Relaxed surfaces of ScCoPd2 (P4/mmm)

Miller indices refer to the conventional cell with roughly a = 3.9 Å, c = 3.8 Å. A slab's termination, or an adsorbate's site, needn't be the most stable one. Unless it was free, the lattice is the bulk crystal's, which may come from another functional.

A (111) slab (5 Co, 10 Pd and 5 Sc atoms, net moment 7.9 μB), relaxed in PBEsol:
20
Lattice="5.4368 0 0 2.6289 4.759 0 0 0 23.8225" pbc="T T F"
Sc 8.031 4.738 7.398
Pd 6.69 2.333 7.492
Pd 5.277 4.728 7.492
Co 3.992 2.355 7.593
Co 1.392 0.821 9.644
Pd 4.149 0.831 9.678
Pd 2.733 3.23 9.678
Sc 5.463 3.223 9.691
Sc 2.808 1.657 11.911
Pd 5.526 1.657 11.911
Pd 4.122 4.036 11.911
Co 6.841 4.036 11.911
Sc 0.153 0.09 14.132
Pd 2.882 0.083 14.144
Pd 1.467 2.483 14.144
Co 4.224 2.492 14.178
Co 1.624 0.958 16.229
Pd 4.363 0.981 16.331
Pd 2.968 3.345 16.331
Sc 5.651 3.334 16.424

A (100) slab (3 Co, 6 Pd and 3 Sc atoms, net moment 4.7 μB), relaxed in PBEsol with the first 4 atoms held:
12
Lattice="3.7806 0 0 0 3.9072 0 0 0 24.6679" pbc="T T F"
Sc 0 0 11.357
Pd 1.89 1.954 11.357
Pd 1.89 0 13.311
Co 0 1.954 13.311
Sc 0 0 7.511
Pd 1.89 1.954 7.557
Pd 1.89 0 9.412
Co 0 1.954 9.381
Sc 0 0 15.253
Pd 1.89 1.954 15.29
Co 0 1.954 17.117
Pd 1.89 0 17.21

A (101) slab (8 Co, 16 Pd and 8 Sc atoms, net moment 11.9 μB), relaxed in PBEsol:
32
Lattice="5.4368 0 0 0 7.8143 0 0 0 25.7677" pbc="T T F"
Pd 4.265 5.861 7.608
Co 1.544 5.861 7.783
Pd 2.727 0.057 8.83
Sc 5.368 0.097 8.845
Pd 2.727 3.85 8.83
Sc 5.368 3.81 8.845
Co 4.004 5.861 10.126
Pd 1.318 1.954 10.165
Co 4.024 1.954 10.168
Pd 1.217 5.861 10.191
Sc 2.63 0 11.511
Pd 5.343 0.015 11.534
Sc 2.63 3.907 11.511
Pd 5.343 3.892 11.534
Pd 3.953 5.861 12.85
Co 1.217 1.954 12.892
Pd 3.934 1.954 12.918
Co 1.233 5.861 12.876
Pd 2.544 3.922 14.233
Pd 2.544 7.799 14.233
Sc 5.257 0 14.257
Sc 5.257 3.907 14.257
Pd 1.233 1.954 15.576
Co 3.883 1.954 15.642
Pd 1.132 5.861 15.602
Co 3.862 5.861 15.599
Sc 2.519 4.004 16.922
Pd 5.16 3.964 16.938
Sc 2.519 7.717 16.922
Pd 5.16 7.757 16.938
Co 0.905 1.954 17.984
Pd 3.622 1.954 18.16

A (212) slab (16 Co, 32 Pd and 16 Sc atoms, net moment 24.9 μB), relaxed in PBEsol:
64
Lattice="5.4368 0 0 -0.1789 16.5463 0 0 0 25.165" pbc="T T F"
Sc -0.162 16.497 7.61
Pd 2.422 16.491 7.625
Pd 1.194 5.866 8.162
Pd 3.899 14.25 8.195
Co 3.904 5.817 8.317
Co 1.183 14.279 8.297
Sc 0.072 3.535 8.693
Pd 2.708 3.575 8.699
Sc 2.593 11.989 8.714
Pd 5.284 11.994 8.819
Co 1.386 1.361 9.399
Pd 4.119 1.37 9.375
Pd 1.286 9.708 9.395
Co 4.012 9.763 9.479
Sc 0.037 7.414 9.947
Pd 2.757 7.459 9.86
Pd -0.092 15.66 10.13
Sc 2.64 15.659 10.105
Pd 4.195 5.05 10.615
Co 1.423 5.065 10.556
Pd 1.337 13.374 10.732
Co 4.03 13.363 10.693
Pd 0.088 2.763 11.287
Sc 2.8 2.783 11.269
Sc 0.037 11.089 11.327
Pd 2.745 11.112 11.295
Co 1.408 8.775 11.88
Pd 4.133 8.781 11.904
Pd 1.497 0.495 12.029
Co 4.217 0.505 12.002
Sc 2.802 6.503 12.444
Pd 0.089 6.495 12.503
Sc 0.006 14.747 12.721
Pd 2.719 14.755 12.662
Pd 1.49 4.209 13.136
Co 4.206 4.199 13.163
Co 1.4 12.475 13.285
Pd 4.111 12.469 13.261
Sc 2.771 10.161 13.838
Sc 0.187 1.921 13.896
Pd 2.899 1.941 13.878
Pd 0.063 10.139 13.87
Pd 1.47 7.876 14.433
Co 4.215 7.888 14.472
Co 1.385 16.186 14.609
Pd 4.049 16.201 14.55
Pd 2.9 5.591 15.035
Sc 0.168 5.592 15.06
Sc 2.771 13.836 15.218
Pd 0.051 13.791 15.305
Co 4.233 11.487 15.686
Co 1.601 3.343 15.766
Pd 4.305 3.335 15.79
Pd 1.522 11.542 15.77
Pd 2.961 9.257 16.345
Pd 0.278 1.129 16.466
Sc 2.915 1.169 16.472
Sc 0.215 9.262 16.451
Co 4.341 15.433 16.848
Co 1.625 6.972 16.868
Pd 4.346 7 16.97
Pd 1.614 15.385 17.003
Pd 0.386 4.759 17.54
Sc 2.97 4.753 17.555
